Relaxed structures from a DFT study of these cases:
- the reaction Zn* + F* + Hacnac(g) → Zn(acnac)* + HF(g) (acnac = 4-iminopent-2-en-2-olate) at a top Zn atom (originally bonded to 4 F and 1 O) on fluorinated wurtzite ZnO(10-10), with 11.9 F per nm²
- the reaction Zn(acnac)* + F* → Zn vacancy + ZnF(acnac)(g) (acnac = 4-iminopent-2-en-2-olate) at a top Zn atom (originally bonded to 4 F and 1 O) on fluorinated wurtzite ZnO(10-10), with 11.9 F per nm²
- the reaction Zn* + 2 F* → Zn vacancy + ZnF2(g) at a top Zn atom (originally bonded to 4 F and 1 O) on fluorinated wurtzite ZnO(10-10), with 11.9 F per nm²
- the reaction Zn* + 2 F* + Hacnac(g) → Zn vacancy + ZnF(acnac)(g) + HF(g) (acnac = 4-iminopent-2-en-2-olate) at a top Zn atom (originally bonded to 4 F and 1 O) on fluorinated wurtzite ZnO(10-10), with 11.9 F per nm²
- a top Zn atom (originally bonded to 4 F and 1 O) carrying 1 acnac (the surface has 1 F fewer; acnac = 4-iminopent-2-en-2-olate) on fluorinated wurtzite ZnO(10-10), with 11.9 F per nm²

They can include metastable forms and reference structures, such as a clean host or a free molecule. Learned potentials proposed many of the starting structures, and made any amorphous part.

A slab (C5F31H8NO49Zn64), relaxed in r2SCAN+rVV10 with the first 72 atoms held:
158
Lattice="12.232 0 0 -5.4269 10.9622 0 0 0 32.5" pbc="T T F"
F 7.604 2.604 6
F 3.189 5.344 6
F -1.225 8.085 6
F 6.592 10.825 6
F 5.708 0.108 6.566
F 1.293 2.848 6.566
F 9.11 5.589 6.566
F 4.696 8.329 6.566
Zn 0.763 1.065 7.164
Zn 8.58 3.806 7.164
Zn 4.166 6.546 7.164
Zn -0.249 9.287 7.164
Zn 6.806 1.475 7.353
Zn 2.391 4.216 7.353
Zn -2.023 6.957 7.353
Zn 5.794 9.697 7.353
O 2.419 0.333 7.753
O 10.237 3.073 7.753
O 5.822 5.814 7.753
O 1.407 8.554 7.753
F 8.484 0.379 7.923
F 4.069 3.119 7.923
F -0.345 5.86 7.923
F 7.472 8.6 7.923
O 11.643 0.29 8.563
Zn 10.093 1.431 8.645
O 7.228 3.031 8.563
Zn 5.678 4.171 8.645
O 2.813 5.771 8.563
Zn 1.264 6.912 8.645
O -1.601 8.512 8.563
Zn -3.151 9.652 8.645
Zn 3.641 1.34 8.679
Zn -0.774 4.081 8.679
Zn 7.043 6.822 8.679
Zn 2.629 9.562 8.679
F 5.519 0.695 8.988
F 1.105 3.436 8.988
F 8.922 6.176 8.988
F 4.507 8.917 8.988
Zn 12.2 0.006 10.413
Zn 7.785 2.747 10.413
Zn 3.371 5.487 10.413
Zn -1.044 8.228 10.413
O 9.46 1.704 10.505
O 5.045 4.444 10.505
O 0.63 7.185 10.505
O -3.784 9.925 10.505
O 3.331 1.725 10.573
O -1.083 4.466 10.573
O 6.734 7.206 10.573
O 2.319 9.947 10.573
Zn 6.114 0.017 10.766
Zn 1.699 2.757 10.766
Zn -2.716 5.498 10.766
Zn 5.102 8.238 10.766
Zn 9.171 0.023 11.44
Zn 10.832 2.724 11.447
Zn 4.756 2.763 11.44
Zn 0.342 5.504 11.44
Zn 6.417 5.465 11.447
Zn -4.073 8.244 11.44
Zn 2.002 8.205 11.447
Zn -2.412 10.946 11.447
O 0.27 1.677 11.48
O 6.446 1.766 11.519
O 8.087 4.417 11.48
O 2.031 4.507 11.519
O -2.384 7.247 11.519
O 3.673 7.158 11.48
O -0.742 9.898 11.48
O 5.433 9.988 11.519
O 2.464 0.303 13.318
O 8.66 0.373 13.313
O 4.239 3.136 13.307
Zn 8.646 4.075 13.344
O -0.179 5.833 13.344
O 5.904 5.806 13.325
Zn 4.201 6.802 13.337
O 1.46 8.48 13.347
O 7.663 8.602 13.313
Zn -0.196 9.549 13.336
Zn 0.793 1.359 13.358
Zn 6.996 1.406 13.365
O 10.316 3.029 13.352
Zn 2.555 4.154 13.384
Zn -1.84 6.892 13.38
Zn 5.99 9.63 13.37
Zn 3.917 1.367 14.012
Zn 2.891 9.579 14.031
Zn 7.365 6.843 14.066
O 5.563 0.342 14.191
Zn -0.523 4.112 14.169
O 8.993 5.795 14.249
O 4.537 8.562 14.177
O 11.657 0.349 14.309
O 1.145 3.094 14.264
O 7.28 3.074 14.304
O 2.837 5.827 14.337
O -1.557 8.575 14.31
Zn 9.981 1.373 14.421
Zn 5.614 4.119 14.352
Zn -3.238 9.605 14.41
Zn 1.141 6.828 14.461
F 3.31 1.811 15.828
F 6.71 7.533 15.817
F 2.243 10.152 15.831
F -1.127 4.53 16.033
Zn 5.814 0.021 16.097
Zn 4.84 8.181 16.06
Zn 0.058 0.112 16.162
Zn 1.466 2.72 16.161
Zn 7.836 2.826 16.173
O 5.136 4.481 16.183
Zn 9.332 5.461 16.178
Zn 3.562 5.607 16.152
Zn -0.939 8.324 16.175
O -3.82 9.953 16.237
O 9.354 1.622 16.272
O 0.565 7.113 16.32
F -2.685 7.372 16.625
F 6.196 1.805 16.848
F 5.277 9.945 16.806
O 0.135 1.776 17.015
F 2.585 4.077 16.981
O 3.581 7.259 17.038
O 8.077 4.444 17.084
O -0.805 9.968 17.056
Zn 8.997 0.026 17.394
Zn 4.474 2.953 17.384
Zn 7.979 8.396 17.43
Zn 6.404 5.207 17.579
Zn 1.962 8.079 17.593
Zn -2.459 10.734 17.603
Zn 10.659 2.346 17.655
Zn 0.1 5.949 17.86
F 6.915 6.996 18.239
F 3.44 1.552 18.295
F 2.406 9.822 18.309
O -1.767 5.782 18.531
F 10.003 0.846 18.802
F 5.353 4.047 18.757
N 0.751 4.403 18.828
F -3.456 9.531 18.79
H 1.742 4.253 18.968
F 0.868 7.378 18.979
C -2.165 4.798 19.216
C 0.008 3.523 19.421
C -1.441 3.572 19.373
H 8.23 5.808 19.634
H 1.663 2.255 19.938
H 8.186 4.035 19.909
H 0.066 1.475 20.022
C 8.79 4.941 19.975
H 10.321 2.878 20.062
C 0.616 2.401 20.201
H 9.044 5.082 21.031
H 0.538 2.623 21.268

A slab (C5F31H8NO49Zn64), relaxed in r2SCAN+rVV10 with the first 72 atoms held:
158
Lattice="12.232 0 0 -5.4269 10.9622 0 0 0 32.5" pbc="T T F"
F 7.604 2.604 6
F 3.189 5.344 6
F -1.225 8.085 6
F 6.592 10.825 6
F 5.708 0.108 6.566
F 1.293 2.848 6.566
F 9.11 5.589 6.566
F 4.696 8.329 6.566
Zn 0.763 1.065 7.164
Zn 8.58 3.806 7.164
Zn 4.166 6.546 7.164
Zn -0.249 9.287 7.164
Zn 6.806 1.475 7.353
Zn 2.391 4.216 7.353
Zn -2.023 6.957 7.353
Zn 5.794 9.697 7.353
O 2.419 0.333 7.753
O 10.237 3.073 7.753
O 5.822 5.814 7.753
O 1.407 8.554 7.753
F 8.484 0.379 7.923
F 4.069 3.119 7.923
F -0.345 5.86 7.923
F 7.472 8.6 7.923
O 11.643 0.29 8.563
Zn 10.093 1.431 8.645
O 7.228 3.031 8.563
Zn 5.678 4.171 8.645
O 2.813 5.771 8.563
Zn 1.264 6.912 8.645
O -1.601 8.512 8.563
Zn -3.151 9.652 8.645
Zn 3.641 1.34 8.679
Zn -0.774 4.081 8.679
Zn 7.043 6.822 8.679
Zn 2.629 9.562 8.679
F 5.519 0.695 8.988
F 1.105 3.436 8.988
F 8.922 6.176 8.988
F 4.507 8.917 8.988
Zn 12.2 0.006 10.413
Zn 7.785 2.747 10.413
Zn 3.371 5.487 10.413
Zn -1.044 8.228 10.413
O 9.46 1.704 10.505
O 5.045 4.444 10.505
O 0.63 7.185 10.505
O -3.784 9.925 10.505
O 3.331 1.725 10.573
O -1.083 4.466 10.573
O 6.734 7.206 10.573
O 2.319 9.947 10.573
Zn 6.114 0.017 10.766
Zn 1.699 2.757 10.766
Zn -2.716 5.498 10.766
Zn 5.102 8.238 10.766
Zn 9.171 0.023 11.44
Zn 10.832 2.724 11.447
Zn 4.756 2.763 11.44
Zn 0.342 5.504 11.44
Zn 6.417 5.465 11.447
Zn -4.073 8.244 11.44
Zn 2.002 8.205 11.447
Zn -2.412 10.946 11.447
O 0.27 1.677 11.48
O 6.446 1.766 11.519
O 8.087 4.417 11.48
O 2.031 4.507 11.519
O -2.384 7.247 11.519
O 3.673 7.158 11.48
O -0.742 9.898 11.48
O 5.433 9.988 11.519
O 2.466 0.28 13.322
O 8.662 0.379 13.305
Zn 0.797 1.329 13.346
O 10.319 3.047 13.349
O 4.235 3.132 13.309
Zn 8.628 4.069 13.34
O 5.883 5.806 13.325
O -0.154 5.881 13.32
O 7.66 8.605 13.314
Zn -0.215 9.524 13.346
Zn 6.989 1.399 13.366
Zn 2.57 4.174 13.381
Zn 4.185 6.816 13.352
Zn -1.845 6.893 13.388
O 1.464 8.489 13.351
Zn 5.984 9.63 13.376
Zn 3.92 1.359 13.997
Zn 2.885 9.594 14.043
Zn -0.487 4.133 14.07
Zn 7.334 6.852 14.066
O 5.557 0.327 14.183
O 1.148 3.085 14.22
O 8.964 5.802 14.225
O 4.533 8.572 14.206
O 11.667 0.344 14.33
O 7.261 3.073 14.297
Zn 9.99 1.373 14.399
Zn 5.6 4.125 14.368
O 2.829 5.833 14.361
O -1.552 8.549 14.37
Zn -3.235 9.587 14.425
Zn 1.139 6.857 14.501
F 3.288 1.739 15.821
F 6.711 7.552 15.829
F 2.247 10.195 15.827
F -1.019 4.888 15.852
Zn 1.47 2.661 16.09
Zn 9.27 5.396 16.131
Zn 4.839 8.211 16.094
Zn 0.376 10.956 16.086
Zn 0.055 0.11 16.194
O 9.366 1.665 16.224
Zn 7.803 2.809 16.174
O 5.099 4.459 16.197
Zn 3.521 5.59 16.193
Zn -0.943 8.268 16.259
O -3.83 9.927 16.253
O 0.634 7.138 16.388
F -2.662 7.257 16.739
F 6.177 1.784 16.849
F 5.26 9.985 16.877
O 0.152 1.791 17.038
F 2.528 4.024 16.961
O 8.013 4.441 17.063
O 3.626 7.239 17.087
O -0.799 9.952 17.082
Zn 9.012 0.141 17.418
Zn 4.454 2.943 17.385
Zn 7.995 8.356 17.455
Zn 10.691 2.459 17.602
Zn 6.371 5.206 17.616
Zn 1.977 8.026 17.634
Zn -2.467 10.732 17.582
Zn -0.166 5.672 17.714
F -1.478 4.261 18.206
F 3.475 1.524 18.298
F 6.894 6.989 18.263
F 2.476 9.85 18.28
F 9.841 1.201 18.813
F 5.261 4.082 18.776
O -0.866 7.191 18.821
F -3.46 9.533 18.796
H 1.71 4.318 19.049
N 1.276 5.227 18.952
C -0.03 7.87 19.484
C 1.851 6.169 19.635
C 1.354 7.528 19.631
H 0.051 9.974 19.736
H -1.566 9.259 19.983
H 3.866 6.6 20.14
C -0.5 9.125 20.148
H 3.447 4.89 20.309
H 1.915 8.21 20.259
C 3.079 5.905 20.445
H -0.284 9.087 21.218
H 2.875 6.089 21.502

A slab (C5F31H8NO49Zn64), relaxed in r2SCAN+rVV10 with the first 72 atoms held:
158
Lattice="12.232 0 0 -5.4269 10.9622 0 0 0 32.5" pbc="T T F"
F 7.604 2.604 6
F 3.189 5.344 6
F -1.225 8.085 6
F 6.592 10.825 6
F 5.708 0.108 6.566
F 1.293 2.848 6.566
F 9.11 5.589 6.566
F 4.696 8.329 6.566
Zn 0.763 1.065 7.164
Zn 8.58 3.806 7.164
Zn 4.166 6.546 7.164
Zn -0.249 9.287 7.164
Zn 6.806 1.475 7.353
Zn 2.391 4.216 7.353
Zn -2.023 6.957 7.353
Zn 5.794 9.697 7.353
O 2.419 0.333 7.753
O 10.237 3.073 7.753
O 5.822 5.814 7.753
O 1.407 8.554 7.753
F 8.484 0.379 7.923
F 4.069 3.119 7.923
F -0.345 5.86 7.923
F 7.472 8.6 7.923
O 11.643 0.29 8.563
Zn 10.093 1.431 8.645
O 7.228 3.031 8.563
Zn 5.678 4.171 8.645
O 2.813 5.771 8.563
Zn 1.264 6.912 8.645
O -1.601 8.512 8.563
Zn -3.151 9.652 8.645
Zn 3.641 1.34 8.679
Zn -0.774 4.081 8.679
Zn 7.043 6.822 8.679
Zn 2.629 9.562 8.679
F 5.519 0.695 8.988
F 1.105 3.436 8.988
F 8.922 6.176 8.988
F 4.507 8.917 8.988
Zn 12.2 0.006 10.413
Zn 7.785 2.747 10.413
Zn 3.371 5.487 10.413
Zn -1.044 8.228 10.413
O 9.46 1.704 10.505
O 5.045 4.444 10.505
O 0.63 7.185 10.505
O -3.784 9.925 10.505
O 3.331 1.725 10.573
O -1.083 4.466 10.573
O 6.734 7.206 10.573
O 2.319 9.947 10.573
Zn 6.114 0.017 10.766
Zn 1.699 2.757 10.766
Zn -2.716 5.498 10.766
Zn 5.102 8.238 10.766
Zn 9.171 0.023 11.44
Zn 10.832 2.724 11.447
Zn 4.756 2.763 11.44
Zn 0.342 5.504 11.44
Zn 6.417 5.465 11.447
Zn -4.073 8.244 11.44
Zn 2.002 8.205 11.447
Zn -2.412 10.946 11.447
O 0.27 1.677 11.48
O 6.446 1.766 11.519
O 8.087 4.417 11.48
O 2.031 4.507 11.519
O -2.384 7.247 11.519
O 3.673 7.158 11.48
O -0.742 9.898 11.48
O 5.433 9.988 11.519
O 2.482 0.303 13.341
O 8.654 0.389 13.307
O 10.313 3.035 13.349
O 4.243 3.131 13.309
Zn 8.616 4.036 13.329
O 5.879 5.77 13.339
O -0.155 5.864 13.322
Zn 4.186 6.79 13.343
O 1.476 8.499 13.35
O 7.665 8.608 13.31
Zn -0.193 9.554 13.343
Zn 0.807 1.356 13.356
Zn 6.978 1.413 13.38
Zn 2.554 4.148 13.386
Zn -1.827 6.894 13.372
Zn 5.992 9.627 13.357
Zn 7.325 6.85 14.024
Zn 2.904 9.595 14.036
Zn 3.902 1.388 14.076
Zn -0.51 4.133 14.111
O 8.952 5.801 14.144
O 5.546 0.348 14.219
O 4.546 8.561 14.173
O 11.666 0.339 14.294
O 1.128 3.09 14.255
O 2.84 5.814 14.346
O -1.527 8.553 14.33
Zn 9.994 1.368 14.409
O 7.275 3.067 14.359
Zn 5.589 4.1 14.413
Zn -3.203 9.577 14.399
Zn 1.153 6.839 14.471
F 6.736 7.472 15.831
F 2.302 10.228 15.837
F 3.321 2.067 15.857
F -1.123 4.804 15.886
Zn 9.225 5.411 16.025
Zn 4.866 8.165 16.04
Zn 0.095 0.031 16.107
Zn 0.417 10.918 16.108
Zn 1.416 2.785 16.186
Zn 7.925 2.791 16.217
Zn 3.463 5.497 16.2
Zn -0.93 8.267 16.218
O -3.784 9.874 16.233
O 9.466 1.628 16.274
O 5.047 4.382 16.264
O 0.636 7.148 16.335
F -2.685 7.28 16.592
F 5.296 9.928 16.842
F 6.31 1.72 16.897
F 1.866 4.529 16.919
O 0.326 1.6 17.074
O 8.073 4.451 17.089
O 3.744 7.148 17.061
O -0.803 9.937 17.066
Zn 9.047 0.053 17.432
Zn 7.999 8.333 17.409
Zn 4.627 2.826 17.465
Zn 6.384 5.182 17.613
Zn 2.07 7.892 17.552
Zn -2.472 10.685 17.613
Zn 10.883 2.292 17.664
Zn -0.003 5.743 17.767
F 3.552 1.461 18.287
F -0.628 3.937 18.288
F 7.02 6.92 18.289
F 2.557 9.657 18.268
H -2.454 6.235 18.67
F 9.88 1.107 18.829
F 5.442 3.968 18.816
F -3.395 9.42 18.794
N -1.491 6.473 18.886
O 1.326 6.722 18.963
C -1.389 6.947 20.099
C 1.098 7.181 20.18
H 8.713 6.806 20.405
H 2.783 8.454 20.415
C -0.152 7.282 20.724
H 3.049 6.789 20.916
C -2.627 7.17 20.914
C 2.321 7.602 20.924
H -2.751 8.24 21.094
H -0.215 7.657 21.736
H -2.536 6.679 21.884
H 2.096 7.886 21.95

A slab (C5F31H8NO49Zn64), relaxed in r2SCAN+rVV10 with the first 72 atoms held:
158
Lattice="12.232 0 0 -5.4269 10.9622 0 0 0 32.5" pbc="T T F"
F 7.604 2.604 6
F 3.189 5.344 6
F -1.225 8.085 6
F 6.592 10.825 6
F 5.708 0.108 6.566
F 1.293 2.848 6.566
F 9.11 5.589 6.566
F 4.696 8.329 6.566
Zn 0.763 1.065 7.164
Zn 8.58 3.806 7.164
Zn 4.166 6.546 7.164
Zn -0.249 9.287 7.164
Zn 6.806 1.475 7.353
Zn 2.391 4.216 7.353
Zn -2.023 6.957 7.353
Zn 5.794 9.697 7.353
O 2.419 0.333 7.753
O 10.237 3.073 7.753
O 5.822 5.814 7.753
O 1.407 8.554 7.753
F 8.484 0.379 7.923
F 4.069 3.119 7.923
F -0.345 5.86 7.923
F 7.472 8.6 7.923
O 11.643 0.29 8.563
Zn 10.093 1.431 8.645
O 7.228 3.031 8.563
Zn 5.678 4.171 8.645
O 2.813 5.771 8.563
Zn 1.264 6.912 8.645
O -1.601 8.512 8.563
Zn -3.151 9.652 8.645
Zn 3.641 1.34 8.679
Zn -0.774 4.081 8.679
Zn 7.043 6.822 8.679
Zn 2.629 9.562 8.679
F 5.519 0.695 8.988
F 1.105 3.436 8.988
F 8.922 6.176 8.988
F 4.507 8.917 8.988
Zn 12.2 0.006 10.413
Zn 7.785 2.747 10.413
Zn 3.371 5.487 10.413
Zn -1.044 8.228 10.413
O 9.46 1.704 10.505
O 5.045 4.444 10.505
O 0.63 7.185 10.505
O -3.784 9.925 10.505
O 3.331 1.725 10.573
O -1.083 4.466 10.573
O 6.734 7.206 10.573
O 2.319 9.947 10.573
Zn 6.114 0.017 10.766
Zn 1.699 2.757 10.766
Zn -2.716 5.498 10.766
Zn 5.102 8.238 10.766
Zn 9.171 0.023 11.44
Zn 10.832 2.724 11.447
Zn 4.756 2.763 11.44
Zn 0.342 5.504 11.44
Zn 6.417 5.465 11.447
Zn -4.073 8.244 11.44
Zn 2.002 8.205 11.447
Zn -2.412 10.946 11.447
O 0.27 1.677 11.48
O 6.446 1.766 11.519
O 8.087 4.417 11.48
O 2.031 4.507 11.519
O -2.384 7.247 11.519
O 3.673 7.158 11.48
O -0.742 9.898 11.48
O 5.433 9.988 11.519
O 2.482 0.303 13.341
O 8.654 0.39 13.307
O 10.313 3.036 13.349
O 4.243 3.131 13.309
Zn 8.617 4.036 13.329
O 5.879 5.77 13.339
O -0.155 5.863 13.322
Zn 4.185 6.791 13.343
O 1.475 8.498 13.35
O 7.665 8.609 13.31
Zn -0.193 9.554 13.343
Zn 0.807 1.356 13.356
Zn 6.978 1.414 13.38
Zn 2.553 4.147 13.387
Zn -1.826 6.894 13.371
Zn 5.991 9.627 13.357
Zn 7.324 6.85 14.024
Zn 2.904 9.595 14.035
Zn 3.901 1.388 14.076
Zn -0.509 4.133 14.111
O 8.952 5.802 14.143
O 5.546 0.349 14.218
O 4.546 8.56 14.174
O 11.665 0.339 14.294
O 1.128 3.089 14.257
O 2.84 5.814 14.347
O -1.527 8.554 14.329
Zn 9.994 1.369 14.409
O 7.276 3.068 14.36
Zn 5.589 4.1 14.412
Zn -3.204 9.577 14.398
Zn 1.153 6.839 14.472
F 6.735 7.471 15.831
F 2.302 10.23 15.835
F 3.321 2.067 15.857
F -1.124 4.8 15.887
Zn 9.225 5.413 16.023
Zn 4.864 8.163 16.042
Zn 0.094 0.029 16.106
Zn 0.417 10.92 16.108
Zn 1.415 2.785 16.189
Zn 7.927 2.793 16.217
Zn 3.463 5.496 16.2
Zn -0.931 8.268 16.216
O -3.784 9.873 16.232
O 9.467 1.628 16.275
O 5.048 4.383 16.264
O 0.633 7.146 16.335
F -2.686 7.282 16.59
F 5.295 9.927 16.842
F 6.312 1.722 16.897
F 1.865 4.53 16.922
O 0.328 1.597 17.075
O 8.077 4.453 17.091
O 3.741 7.147 17.063
O -0.804 9.938 17.065
Zn 9.046 0.052 17.43
Zn 8 8.333 17.409
Zn 4.629 2.827 17.465
Zn 6.385 5.182 17.61
Zn 2.066 7.89 17.553
Zn -2.473 10.687 17.611
Zn 10.884 2.288 17.664
Zn -0.006 5.742 17.77
F 3.554 1.462 18.288
F -0.623 3.931 18.288
F 7.019 6.921 18.288
F 2.555 9.657 18.264
H -2.463 6.192 18.669
F 9.88 1.103 18.829
F 5.445 3.969 18.815
F -3.396 9.423 18.793
N -1.506 6.456 18.882
O 1.311 6.735 18.97
C -1.417 6.952 20.087
C 1.068 7.219 20.175
H 8.689 6.767 20.395
H 2.792 8.447 20.369
C -0.187 7.321 20.707
C -2.66 7.165 20.897
C 2.281 7.656 20.925
H 2.977 6.817 21.005
H -2.81 8.236 21.049
H -0.26 7.72 21.71
H -2.558 6.698 21.878
H 2.037 8.025 21.918

A molecule (C5FH8NOZn), relaxed in r2SCAN+rVV10:
17
C5FH8NOZn
Zn -1.898 1.278 -1.019
F -3.28 2.229 -1.561
O -1.398 1.145 0.835
C -0.396 0.458 1.229
C -0.163 0.471 2.711
C 0.463 -0.279 0.406
C 0.388 -0.405 -0.988
C 1.405 -1.264 -1.685
N -0.535 0.18 -1.737
H -0.054 1.504 3.046
H -1.045 0.069 3.213
H 0.713 -0.102 3.005
H 1.268 -0.808 0.896
H 0.911 -2.127 -2.138
H 1.887 -0.703 -2.488
H 2.17 -1.625 -1.002
H -0.435 -0.022 -2.723
